Relaxed point defects in Sb2F7 (P21/m)

Each is one defect in a periodic cell, named by the atoms that it adds and removes. Nearby atoms may have rearranged, and its site needn't be the most stable one. Unless it was free, the lattice is the bulk crystal's, which may come from another functional.

One interstitial Sb atom (F84Sb25, charge -3), relaxed in r2SCAN+rVV10:
109
Lattice="0 10.7265 0 3.6727 0 10.6311 13.9921 0 -0.029" pbc="T T T"
F 0.366 9.486 0.098
F 1.057 6.168 0.252
F 5.87 6.269 0.352
F 10.252 9.898 0.411
F 6.036 10.08 0.399
F 10.359 6.178 0.46
F 2.452 8.249 0.544
F 7.643 8.134 0.674
Sb 3.007 2.424 0.757
Sb 7.735 2.779 0.816
F 11.945 8.136 0.801
Sb 12.396 2.722 0.97
F 1.408 1.344 1.116
F 1.829 3.957 1.494
F 10.744 1.334 1.697
F 10.995 3.995 1.738
F 6.418 4.059 1.692
F 6.348 1.469 1.775
F 5.194 8.142 2.02
Sb 0.964 9.623 1.952
F 4.075 10.625 1.96
F 4.225 5.365 2.201
F 14.133 7.871 2.193
F 13.165 10.413 2.198
F 9.746 7.943 2.335
F 8.8 5.397 2.439
Sb 10.605 6.076 2.414
Sb 5.997 6.157 2.381
Sb 5.928 10.189 2.397
Sb 10.532 10.152 2.366
F 8.635 10.592 2.395
Sb 1.589 5.826 2.466
F 13.781 5.094 2.625
F 2.795 2.156 3.203
F 2.522 8.186 3.486
F 8.165 2.593 3.583
F 12.669 2.403 3.697
F 7.393 7.992 3.979
F 11.979 8.058 4.038
F 4.998 0.989 4.103
F 2.162 4.788 4.067
Sb 2.92 0.431 4.331
F 10.347 1.199 4.401
F 10.379 3.929 4.368
F 6.239 4.661 4.378
F 4.688 6.651 4.397
F 4.653 9.243 4.621
F 14.243 9.371 4.577
F 14.992 1.155 4.786
Sb 4.714 3.436 4.799
F 9.547 6.606 4.826
F 14.168 6.715 4.819
F 9.557 9.293 4.839
Sb 9.278 2.592 5.112
Sb 13.957 3.005 5.121
Sb 3.47 7.856 5.435
Sb 13.15 8.144 5.522
Sb 8.432 7.955 5.567
F 8.184 1.225 5.842
F 3.325 1.739 5.788
F 8.246 3.953 5.926
F 12.941 1.656 6.185
F 5.854 2.706 6.172
F 12.582 4.249 6.192
F 7.323 9.362 6.223
F 12.13 9.596 6.207
F 2.719 10.038 6.194
F 3.865 4.381 6.323
F 7.309 6.642 6.302
F 12.046 6.916 6.447
F 10.328 2.59 6.699
F 16.041 6.067 6.787
F 15.125 3.023 6.929
F 4.859 7.896 6.884
F 14.302 8.278 7.015
F 9.475 7.969 7.143
Sb 6.977 0.339 8.05
Sb 11.878 0.762 8.14
Sb 11.783 4.761 8.135
Sb 16.474 0.837 8.204
Sb 16.419 4.733 8.173
F 8.959 5.142 8.21
F 8.842 10.594 8.24
F 4.288 0.113 8.262
F 13.686 0.156 8.325
F 7.918 2.531 8.308
Sb 7.167 4.423 8.305
F 3.447 2.605 8.359
F 13.598 5.366 8.393
F 12.492 2.784 8.474
F 4.247 5.501 8.482
F 6.595 9.211 8.758
F 11.443 9.401 8.946
F 11.408 6.839 9.045
F 15.937 9.341 9.005
F 6.767 6.612 9.125
F 16.039 6.743 9.301
Sb 5.107 7.639 9.528
F 5.69 2.837 9.735
Sb 10.085 8.145 9.81
Sb 14.61 8.073 9.769
F 7.02 0.633 10.028
F 11.967 0.947 10.143
F 10.08 2.676 10.056
F 14.806 2.683 10.115
F 16.639 0.934 10.183
F 7.571 4.359 10.233
F 11.856 4.516 10.236
F 16.738 4.317 10.588

One interstitial Sb atom (F84Sb25, charge -1), relaxed in r2SCAN+rVV10:
109
Lattice="0 10.7265 0 3.6727 0 10.6311 13.9921 0 -0.029" pbc="T T T"
F 0.82 6.277 0.004
F 0.871 9.699 0.025
F 5.493 9.692 0.217
F 5.843 6.169 0.435
F 10.493 6.312 0.375
F 2.659 7.992 0.438
F 12.373 8.043 0.584
F 10.738 10.052 0.568
Sb 3.006 2.606 0.679
Sb 12.398 2.846 0.831
Sb 7.71 2.485 0.937
F 7.306 8.227 1.019
F 1.57 1.222 1.228
F 6.114 1.246 1.355
F 1.593 3.855 1.407
F 10.925 3.991 1.561
F 6.287 3.971 1.696
F 11.188 1.466 1.876
F 13.514 5.367 2.01
Sb 1.363 6.084 2.007
Sb 1.316 9.967 2.014
F 13.452 10.526 2.059
F 3.936 10.585 2.116
F 8.627 5.631 2.239
F 4.95 7.997 2.206
Sb 5.758 9.911 2.18
F 4.078 5.318 2.258
F 14.327 7.845 2.322
F 10.005 8.127 2.253
F 8.929 0.016 2.4
Sb 5.905 5.893 2.411
Sb 10.498 6.103 2.354
Sb 10.778 10.238 2.535
F 3.385 2.868 3.48
F 8.184 2.728 3.621
F 1.705 0.583 3.741
F 7.39 8.118 3.845
F 13.501 1.891 3.927
F 15.219 5.251 3.948
F 2.412 8.103 3.977
F 5.564 1.453 4.172
F 5.659 4.151 4.316
F 10.411 3.942 4.385
F 12.167 6.255 4.421
F 10.351 1.273 4.454
F 4.66 9.499 4.52
F 4.679 6.789 4.641
F 9.455 6.666 4.717
F 13.701 10.043 4.728
Sb 13.369 4.534 4.777
F 9.614 9.292 4.804
Sb 4.517 2.788 4.99
Sb 9.257 2.656 5.163
Sb 14.487 1.016 5.336
Sb 3.642 8.172 5.416
Sb 8.353 8.029 5.475
F 8.082 1.323 5.84
F 3.387 1.479 5.784
F 3.476 4.159 5.801
F 14.674 3.39 5.905
F 8.181 4.046 5.897
Sb 12.845 7.969 5.947
F 14.045 5.992 6
F 7.172 6.693 6.104
F 7.272 9.446 6.126
F 2.582 9.545 6.2
F 12.601 1.256 6.258
F 2.633 6.861 6.334
F 12.199 4.311 6.446
F 5.597 2.7 6.547
F 10.216 2.597 6.788
F 4.871 8.279 6.841
F 11.843 9.55 6.834
F 9.3 7.974 7.095
F 11.826 6.934 7.241
F 14.227 8.307 7.298
Sb 16.319 4.844 8.01
F 8.937 0.006 8.146
F 4.318 0.214 8.137
Sb 7.102 0.56 8.075
Sb 11.807 0.622 8.17
F 3.086 2.815 8.231
Sb 7.123 4.624 8.158
F 8.933 5.25 8.216
F 4.183 5.35 8.186
Sb 16.48 0.758 8.312
F 7.88 2.644 8.307
F 13.677 0.148 8.394
F 12.585 2.677 8.418
F 13.718 5.14 8.542
Sb 11.855 4.599 8.57
F 6.714 9.309 8.821
F 6.721 6.676 8.871
F 16.004 6.819 8.902
F 16.165 9.464 9.027
Sb 5.228 7.961 9.45
F 11.658 9.328 9.389
F 5.563 2.694 9.717
F 11.843 6.695 9.798
Sb 10.29 7.935 9.827
Sb 14.741 8.163 9.802
F 14.836 2.434 10.043
F 10.279 2.796 9.987
F 16.337 4.5 10.021
F 7.23 0.787 10.059
F 16.922 1.048 10.205
F 7.307 4.478 10.155
F 12.046 0.95 10.323
F 12.351 4.159 10.529

One interstitial Sb atom (F84Sb25, charge +1), relaxed in r2SCAN+rVV10:
109
Lattice="0 10.7265 0 3.6727 0 10.6311 13.9921 0 -0.029" pbc="T T T"
F 0.611 9.638 0.201
F 5.657 9.891 0.189
F 5.853 6.159 0.358
F 10.344 6.274 0.371
F 10.355 9.884 0.386
F 1.301 6.113 0.473
F 12.1 8.075 0.707
F 7.389 8.2 0.701
F 2.67 8.313 0.726
Sb 2.958 2.535 0.764
Sb 7.673 2.641 0.858
Sb 12.289 2.75 0.857
F 1.551 1.189 1.363
F 10.872 4.027 1.535
F 6.28 1.325 1.576
F 10.906 1.385 1.581
F 1.597 3.858 1.653
F 6.343 3.971 1.756
F 5.079 8.04 2.12
Sb 0.985 9.795 2.113
Sb 6.055 9.902 2.115
F 13.393 5.27 2.237
F 14.337 7.835 2.176
F 9.729 8.05 2.228
F 4.139 10.53 2.194
F 13.18 10.483 2.2
F 8.659 10.689 2.237
F 8.686 5.475 2.284
Sb 10.514 6.093 2.344
F 4.216 5.327 2.431
Sb 1.232 5.815 2.44
Sb 6.033 6.033 2.352
Sb 10.505 10.119 2.363
F 3.157 2.195 3.319
F 12.767 2.631 3.583
F 7.97 2.769 3.701
F 2.557 8.035 4.042
F 7.241 8.043 4.04
F 11.907 8.031 3.984
F 5.279 0.868 4.216
F 10.234 1.327 4.229
Sb 3.344 0.482 4.257
F 10.312 4.017 4.252
F 14.981 4.001 4.309
F 14.923 1.298 4.403
F 6.336 4.882 4.607
F 14.131 9.334 4.605
F 4.67 6.628 4.739
F 14.063 6.646 4.709
F 9.437 6.711 4.725
F 9.439 9.418 4.69
F 4.791 9.242 4.818
Sb 5.033 3.451 4.932
Sb 9.258 2.699 5.094
Sb 13.853 2.705 5.121
Sb 13.047 8.046 5.501
Sb 8.403 8.076 5.545
Sb 3.634 7.929 5.603
F 12.801 1.349 5.93
F 8.153 1.372 5.898
F 3.481 1.577 5.909
F 12.775 4.073 5.867
F 8.351 4.075 6.045
F 3.74 4.424 6.026
F 12.008 9.448 6.246
F 2.671 9.404 6.337
F 7.325 9.452 6.297
F 2.458 6.687 6.38
F 11.984 6.739 6.364
F 7.364 6.777 6.439
F 10.427 2.607 6.583
F 5.884 2.961 6.597
F 14.965 2.755 6.653
F 9.585 8.129 7.025
F 14.209 8.12 6.991
F 4.769 7.913 7.108
Sb 7.083 0.599 8.101
F 8.914 0.032 8.233
Sb 11.764 0.619 8.181
Sb 11.861 4.672 8.249
Sb 16.54 4.757 8.222
F 4.277 0.138 8.254
F 13.607 0.086 8.315
Sb 16.445 0.754 8.275
Sb 7.278 4.653 8.291
F 13.703 5.23 8.308
F 3.24 2.742 8.37
F 7.901 2.663 8.375
F 12.525 2.651 8.358
F 9.118 5.242 8.397
F 4.372 5.357 8.457
F 6.633 9.336 8.907
F 11.395 9.309 8.962
F 16.057 9.433 9.038
F 11.539 6.736 9.119
F 16.126 6.805 9.052
F 6.99 6.776 9.251
Sb 5.392 7.891 9.697
Sb 10.033 7.955 9.656
Sb 14.69 8.091 9.731
F 5.478 2.729 9.856
F 14.84 2.665 9.907
F 10.123 2.758 10.006
F 7.189 0.8 10.093
F 11.835 0.854 10.176
F 16.684 0.956 10.219
F 12.006 4.444 10.227
F 16.61 4.504 10.215
F 7.379 4.416 10.265

One interstitial Sb atom (F84Sb25, charge +3), loosely relaxed in r2SCAN+rVV10:
109
Lattice="0 10.7265 0 3.6727 0 10.6311 13.9921 0 -0.029" pbc="T T T"
Sb 3.94 2.619 0.104
F 10.231 6.444 0.399
F 1.207 9.843 0.394
F 10.29 9.84 0.419
F 1.351 6.04 0.507
F 5.9 6.271 0.56
F 5.802 9.784 0.569
Sb 11.605 2.881 0.696
F 7.734 8.115 0.696
F 12.156 8.099 0.672
F 2.842 8.092 0.77
Sb 7.525 2.622 0.86
F 10.164 4.093 1.351
F 10.403 1.431 1.487
Sb 0.684 2.234 1.498
F 6.141 3.932 1.617
F 6.154 1.325 1.667
F 2.279 1.153 1.756
F 1.854 3.831 1.953
F 14.494 7.948 2.106
F 13.912 0.149 2.205
F 13.537 5.233 2.186
F 3.992 5.521 2.294
F 8.511 5.744 2.379
Sb 10.385 6.133 2.359
F 5.228 7.997 2.417
F 9.799 8.125 2.395
Sb 1.574 9.686 2.383
Sb 10.469 10.14 2.378
F 8.597 10.54 2.384
Sb 1.328 5.897 2.542
Sb 5.858 5.964 2.54
F 4.08 10.408 2.478
Sb 5.957 9.992 2.553
F 8.008 2.644 3.505
F 12.746 2.91 3.462
F 3.566 2.687 3.571
F 14.978 1.79 3.897
F 12.02 8.124 3.924
F 2.765 8.001 4.083
F 7.409 7.996 4.076
F 10.245 1.323 4.224
F 10.188 4.021 4.187
F 5.672 1.264 4.44
F 5.713 4.014 4.413
F 14.902 4.294 4.422
F 14.246 9.434 4.537
F 14.196 6.768 4.612
F 9.613 6.663 4.765
F 9.572 9.411 4.81
F 4.898 6.649 4.899
F 4.964 9.334 4.911
Sb 9.153 2.664 5.01
Sb 13.825 2.844 5.029
Sb 4.595 2.661 5.135
Sb 13.16 8.136 5.442
F 12.855 1.352 5.641
Sb 8.557 8.011 5.574
Sb 3.829 8.018 5.667
F 8.12 1.307 5.863
F 3.455 1.351 5.935
F 3.52 4.041 5.915
F 8.088 3.992 5.876
F 12.698 4.115 5.857
F 12.123 9.522 6.213
F 12.101 6.813 6.278
F 2.701 6.672 6.381
F 7.44 6.66 6.368
F 7.4 9.328 6.376
F 2.771 9.396 6.402
F 10.269 2.684 6.538
F 14.95 2.686 6.531
F 5.65 2.653 6.721
F 14.326 8.154 6.922
F 9.62 7.997 7.118
F 4.895 7.962 7.239
Sb 7.058 0.273 7.982
Sb 7.054 4.955 7.999
Sb 11.763 0.603 8.058
F 12.323 2.682 8.13
Sb 11.745 4.744 8.101
Sb 16.408 4.801 8.075
Sb 16.471 0.737 8.204
F 8.931 10.629 8.204
F 13.621 0.192 8.3
F 3.123 2.78 8.343
F 8.926 5.269 8.251
F 4.335 0.233 8.441
F 13.606 5.158 8.36
F 4.266 5.264 8.465
F 7.585 2.652 8.677
F 6.754 6.763 9.009
F 16.109 6.795 8.999
F 6.611 9.232 8.951
F 11.494 9.369 8.988
F 11.492 6.703 9.069
F 16.154 9.481 9.115
F 14.302 2.632 9.728
Sb 14.712 8.136 9.718
Sb 5.257 7.909 9.897
Sb 10.17 8.046 9.864
F 7.305 0.67 10.037
F 11.654 0.995 10.04
F 9.688 2.591 10.078
F 11.608 4.288 10.068
F 16.197 4.476 10.075
F 7.196 4.566 10.061
F 16.501 1.134 10.2
F 5.432 2.523 10.363

One interstitial Sb atom (F84Sb25, charge -2, atomic moments summing to 0.9 μB), relaxed in r2SCAN+rVV10:
109
Lattice="0 10.7265 0 3.6727 0 10.6311 13.9921 0 -0.029" pbc="T T T"
F 0.482 9.654 0.172
F 1.2 6.164 0.308
F 5.708 9.936 0.256
F 5.907 6.157 0.35
F 10.229 6.304 0.394
F 10.41 10.018 0.469
F 2.546 8.306 0.638
Sb 2.985 2.472 0.71
Sb 7.716 2.588 0.73
F 7.49 8.207 0.67
F 12.008 8.086 0.756
Sb 12.307 2.824 0.943
F 1.408 1.349 1.14
F 6.261 1.386 1.579
F 1.818 3.988 1.567
F 10.848 4.065 1.602
F 10.893 1.443 1.737
F 6.459 4.003 1.665
F 5.109 8.079 2.04
Sb 0.939 9.772 2.047
F 4.041 10.545 2.117
F 14.173 7.988 2.209
Sb 5.915 9.956 2.222
F 13.16 10.543 2.233
F 8.703 0 2.342
F 4.261 5.215 2.281
Sb 10.552 6.171 2.334
F 9.746 8.061 2.287
F 8.733 5.519 2.416
Sb 6.076 5.944 2.365
Sb 10.571 10.232 2.452
F 13.758 5.167 2.559
Sb 1.598 5.81 2.56
F 2.771 2.07 3.256
F 8.195 2.636 3.531
F 12.715 2.38 3.572
F 7.377 7.981 3.963
F 11.985 7.99 4.019
F 2.53 8.069 3.951
F 2.091 4.707 4.13
F 4.986 1.16 4.223
F 10.408 3.941 4.34
F 6.279 4.538 4.263
Sb 3.026 0.446 4.374
F 10.341 1.218 4.38
F 4.696 6.496 4.588
F 4.913 9.232 4.584
F 14.202 9.304 4.649
F 9.578 6.647 4.744
F 15.001 1.023 4.766
Sb 4.663 3.462 4.847
F 14.162 6.615 4.849
F 9.525 9.341 4.756
Sb 9.276 2.63 5.08
Sb 13.947 2.86 5.14
Sb 8.459 7.972 5.52
Sb 13.12 8.034 5.54
Sb 3.725 7.922 5.581
F 8.153 1.275 5.794
F 3.246 1.706 5.923
F 8.252 4.003 5.89
F 12.822 1.483 6.035
F 5.824 2.793 6.232
F 12.58 4.098 6.22
F 12.062 9.465 6.219
F 7.373 6.633 6.271
F 7.366 9.35 6.255
F 3.846 4.428 6.393
F 12.002 6.78 6.41
F 2.857 9.685 6.371
F 2.518 6.625 6.607
F 10.3 2.591 6.682
F 14.93 2.74 6.985
F 5.063 7.908 7.046
F 9.564 7.996 7.053
F 14.226 8.147 7.072
Sb 7.015 0.37 8.028
Sb 11.786 0.635 8.031
Sb 11.817 4.632 8.154
Sb 16.433 4.847 8.164
F 8.98 5.199 8.2
F 8.883 10.642 8.198
F 13.594 0.041 8.301
F 4.3 0.374 8.288
Sb 16.42 0.902 8.283
F 7.885 2.624 8.259
Sb 7.179 4.508 8.253
F 13.621 5.288 8.344
F 12.465 2.625 8.428
F 3.223 2.811 8.451
F 4.233 5.503 8.582
F 6.67 9.287 8.846
F 11.351 9.311 8.88
F 11.483 6.771 9.106
F 15.951 6.833 9.135
F 16.008 9.438 9.085
F 6.832 6.697 9.166
Sb 5.203 7.709 9.664
Sb 10.037 7.991 9.713
F 5.59 2.878 9.76
Sb 14.601 8.198 9.77
F 7.088 0.752 10.006
F 10.074 2.719 9.958
F 11.762 0.803 10.071
F 14.749 2.62 10.077
F 7.521 4.383 10.2
F 11.987 4.38 10.233
F 16.466 4.525 10.25
F 16.672 1.033 10.256

One interstitial Sb atom (F84Sb25, atomic moments summing to 0.9 μB), relaxed in r2SCAN+rVV10:
109
Lattice="0 10.7265 0 3.6727 0 10.6311 13.9921 0 -0.029" pbc="T T T"
F 0.566 9.599 0.207
F 5.616 9.919 0.207
F 5.887 6.146 0.318
F 10.253 6.314 0.338
F 10.431 9.98 0.436
F 1.31 6.118 0.527
Sb 2.984 2.457 0.714
F 12.054 8.054 0.727
F 7.379 8.233 0.677
F 2.659 8.317 0.702
Sb 7.69 2.606 0.766
Sb 12.309 2.814 0.939
F 1.493 1.23 1.261
F 10.82 4.045 1.508
F 6.306 1.322 1.574
F 1.698 3.869 1.626
F 10.937 1.434 1.679
F 6.37 3.968 1.705
F 5.084 8.052 2.104
Sb 0.992 9.764 2.102
Sb 6.024 9.902 2.125
F 14.342 7.869 2.23
F 9.733 8.083 2.23
F 13.187 10.461 2.234
F 4.139 10.554 2.233
F 8.695 -0.001 2.268
F 13.456 5.238 2.273
F 8.693 5.524 2.306
Sb 6.059 5.976 2.302
Sb 10.521 6.149 2.29
F 4.227 5.302 2.369
Sb 10.544 10.18 2.422
Sb 1.31 5.717 2.545
F 3.034 2.154 3.239
F 12.76 2.595 3.502
F 8.085 2.669 3.609
F 7.297 7.972 3.996
F 11.957 8.039 3.975
F 2.622 8.097 4.033
F 15.141 4.19 4.199
Sb 3.219 0.533 4.323
F 5.162 1.086 4.306
F 10.304 1.259 4.303
F 10.354 3.966 4.277
F 6.322 4.718 4.449
F 15.048 1.162 4.526
F 14.189 9.331 4.632
F 4.68 6.593 4.726
F 14.102 6.646 4.738
F 9.506 6.656 4.714
F 9.469 9.357 4.706
F 4.889 9.241 4.809
Sb 4.826 3.512 4.927
Sb 9.27 2.65 5.082
Sb 13.896 2.773 5.147
Sb 8.427 7.994 5.519
Sb 13.083 8.056 5.503
Sb 3.706 7.959 5.586
F 8.184 1.299 5.866
F 3.328 1.708 5.923
F 8.308 4.014 5.986
F 12.727 4.153 6.025
F 12.816 1.349 6.077
F 12.029 9.462 6.222
F 3.854 4.528 6.321
F 7.343 9.372 6.265
F 5.874 2.848 6.396
F 2.493 6.742 6.351
F 7.364 6.688 6.365
F 11.988 6.772 6.358
F 2.757 9.42 6.367
F 10.395 2.602 6.614
F 15.036 2.898 6.786
F 9.576 8.035 7.024
F 14.213 8.124 7.017
F 4.839 7.883 7.089
Sb 7.016 0.444 8.035
Sb 11.798 0.66 8.065
F 4.243 0.265 8.229
Sb 11.85 4.684 8.157
Sb 16.497 4.829 8.249
F 8.847 10.62 8.229
F 13.606 0.052 8.322
F 7.874 2.576 8.324
Sb 7.241 4.531 8.285
F 9.06 5.17 8.308
F 13.672 5.28 8.335
Sb 16.41 0.886 8.373
F 12.515 2.66 8.364
F 3.242 2.841 8.472
F 4.311 5.452 8.638
F 6.543 9.259 8.827
F 11.361 9.304 8.923
F 16.052 6.908 9.029
F 11.488 6.757 9.081
F 16.029 9.51 9.095
F 6.922 6.701 9.246
Sb 10.014 7.988 9.635
Sb 5.321 7.769 9.74
Sb 14.646 8.187 9.745
F 5.536 2.8 9.8
F 7.051 0.707 10.028
F 14.881 2.583 9.958
F 10.071 2.7 9.976
F 11.829 0.86 10.111
F 7.484 4.357 10.245
F 11.939 4.424 10.17
F 16.793 1.003 10.293
F 16.452 4.597 10.261

One interstitial Sb atom (F84Sb25, charge +2, atomic moments summing to 0.9 μB), loosely relaxed in r2SCAN+rVV10:
109
Lattice="0 10.7265 0 3.6727 0 10.6311 13.9921 0 -0.029" pbc="T T T"
F 0.676 9.671 0.214
F 5.589 9.913 0.213
F 5.911 6.195 0.367
F 10.27 6.325 0.36
F 10.422 9.924 0.422
F 1.291 6.093 0.462
F 12.096 8.057 0.716
F 2.688 8.259 0.749
F 7.375 8.316 0.7
Sb 3.022 2.572 0.755
Sb 7.652 2.642 0.803
Sb 12.256 2.791 0.906
F 1.715 1.213 1.537
F 10.778 4.034 1.503
F 6.313 1.307 1.565
F 10.914 1.407 1.647
F 1.653 3.864 1.685
F 6.265 3.95 1.673
F 5.141 8.058 2.135
Sb 0.981 9.76 2.138
Sb 6.226 9.825 2.051
F 13.399 5.245 2.235
F 14.314 7.845 2.156
F 9.727 8.085 2.245
F 13.202 10.495 2.205
F 8.679 10.675 2.244
F 4.118 5.374 2.309
F 8.629 5.533 2.283
Sb 5.969 5.946 2.349
Sb 10.475 6.109 2.328
F 4.235 10.637 2.335
Sb 1.237 5.798 2.441
Sb 10.539 10.131 2.412
F 3.391 2.331 3.478
F 12.781 2.6 3.581
F 7.996 2.659 3.616
F 2.672 8.012 4.013
F 7.277 8.035 4.018
F 11.953 8.017 3.976
Sb 3.366 0.391 4.164
F 10.259 4.01 4.233
F 10.243 1.296 4.289
F 14.983 4 4.292
F 5.307 1.005 4.419
F 14.998 1.325 4.395
F 6.025 4.478 4.372
F 14.171 9.33 4.588
F 9.474 6.693 4.72
F 14.128 6.655 4.722
F 4.803 9.327 4.735
F 9.46 9.402 4.72
F 4.816 6.644 4.791
Sb 9.215 2.682 5.068
Sb 13.87 2.698 5.114
Sb 4.814 3.119 5.115
Sb 8.422 8.042 5.539
Sb 13.085 8.043 5.5
Sb 3.726 7.943 5.591
F 12.822 1.336 5.92
F 8.11 1.36 5.893
F 3.478 1.634 5.902
F 8.184 4.035 5.937
F 12.793 4.064 5.86
F 3.55 4.33 5.871
F 12.036 9.444 6.234
F 2.734 9.436 6.252
F 7.346 9.406 6.311
F 2.571 6.704 6.387
F 7.36 6.714 6.367
F 12.013 6.738 6.356
F 10.347 2.68 6.589
F 14.984 2.753 6.645
F 5.722 2.853 6.763
F 14.246 8.13 6.99
F 4.872 8.044 7.079
F 9.571 8.056 7.051
Sb 7.096 0.561 8.132
Sb 11.756 0.643 8.144
F 4.278 0.225 8.244
Sb 11.839 4.687 8.203
F 8.931 0.011 8.261
F 13.587 0.081 8.315
F 12.51 2.67 8.333
Sb 7.264 4.66 8.265
Sb 16.434 4.81 8.258
F 9.096 5.254 8.344
F 13.678 5.251 8.303
Sb 16.436 0.803 8.377
F 7.87 2.667 8.351
F 3.21 2.802 8.399
F 4.296 5.363 8.387
F 11.344 9.331 8.934
F 16.097 6.835 9.032
F 6.674 9.323 8.965
F 11.506 6.778 9.102
F 16.092 9.465 9.097
F 6.987 6.761 9.227
Sb 10.002 7.978 9.613
Sb 5.401 7.876 9.719
Sb 14.676 8.144 9.752
F 14.849 2.604 9.925
F 5.471 2.719 9.913
F 10.095 2.723 9.954
F 7.196 0.823 10.118
F 11.81 0.847 10.15
F 7.401 4.424 10.236
F 11.948 4.466 10.184
F 16.493 4.574 10.234
F 16.78 1.003 10.297

One Sb vacancy (F84Sb23, charge +1), loosely relaxed in r2SCAN+rVV10:
107
Lattice="0 10.7265 0 3.6727 0 10.6311 13.9921 0 -0.029" pbc="T T T"
F 5.949 6.22 0.463
F 1.317 6.447 0.488
F 5.793 9.779 0.485
F 3.688 7.746 0.564
F 10.387 9.746 0.596
Sb 12.289 2.777 0.71
F 10.505 6.081 0.742
F 12.325 8.013 0.681
F 7.725 8.112 0.703
Sb 7.577 2.629 0.794
Sb 2.699 2.926 0.787
F 0.92 3.601 1.119
F 1.478 9.114 1.128
F 1.711 1.112 1.516
F 6.148 3.892 1.543
F 6.255 1.307 1.587
F 11.036 1.301 1.671
F 10.677 4.003 1.918
F 3.938 5.376 2.115
Sb 5.748 5.88 2.444
F 5.328 7.995 2.359
F 4.036 10.477 2.35
F 13.566 10.541 2.387
F 8.784 10.667 2.449
F 8.477 5.395 2.52
F 10.031 7.698 2.509
Sb 5.917 10.022 2.468
Sb 10.65 10.205 2.507
Sb 10.293 5.798 2.623
Sb 1.426 10.393 2.919
F 12.026 5.844 3.254
F 3.412 2.535 3.507
F 8.069 2.682 3.512
F 12.718 2.792 3.465
F 7.513 7.967 3.952
F 2.658 8.146 4.029
F 12.177 8.339 4.065
F 14.925 1.445 4.154
F 14.949 4.105 4.226
F 5.612 1.25 4.335
F 10.318 1.435 4.258
F 5.591 3.949 4.266
F 10.153 4.188 4.272
F 4.717 6.585 4.589
F 9.669 6.562 4.624
F 4.917 9.32 4.715
F 14.301 6.87 4.845
F 9.653 9.309 4.78
F 14.329 9.572 4.937
Sb 4.506 2.61 5.049
Sb 9.15 2.695 5.049
Sb 13.825 2.837 4.996
Sb 3.81 7.986 5.526
Sb 8.55 7.967 5.526
Sb 13.21 8.156 5.638
F 12.788 1.43 5.73
F 3.431 3.977 5.808
F 8.044 4.029 5.823
F 12.744 4.144 5.841
F 3.397 1.278 5.853
F 8.142 1.321 5.856
F 7.482 6.545 6.175
F 2.716 6.651 6.324
F 12.075 6.811 6.334
F 2.832 9.342 6.422
F 7.488 9.255 6.382
F 12.112 9.517 6.405
F 14.935 2.717 6.528
F 10.292 2.8 6.541
F 5.582 2.636 6.616
F 5.067 7.833 6.895
F 9.686 7.815 7.01
F 14.249 8.153 7.225
Sb 6.995 4.777 8.02
Sb 16.395 4.828 8.032
Sb 16.435 0.71 8.128
Sb 11.77 0.647 8.182
Sb 11.8 4.737 8.232
F 4.274 0.221 8.319
F 13.634 0.204 8.28
F 3.056 2.729 8.285
F 12.459 2.727 8.284
F 7.82 2.817 8.262
F 4.273 5.19 8.318
F 13.663 5.217 8.321
F 8.8 5.339 8.345
F 8.974 0.179 8.358
Sb 7.145 0.827 8.447
F 6.538 6.905 8.849
F 16.047 6.753 8.927
F 11.48 9.39 9.011
F 11.569 6.762 9.076
F 15.86 9.516 9.112
F 4.178 8.333 9.355
F 6.554 9.486 9.476
F 5.581 2.351 9.702
F 10.124 2.66 9.858
Sb 10.168 8.031 9.854
Sb 14.748 8.038 9.867
F 6.852 4.583 10.025
F 14.529 2.69 10.075
F 16.361 4.482 10.051
F 11.916 0.877 10.17
F 16.575 1.098 10.173
F 11.924 4.483 10.204
F 7.592 1.109 10.341
Sb 5.741 7.933 10.285
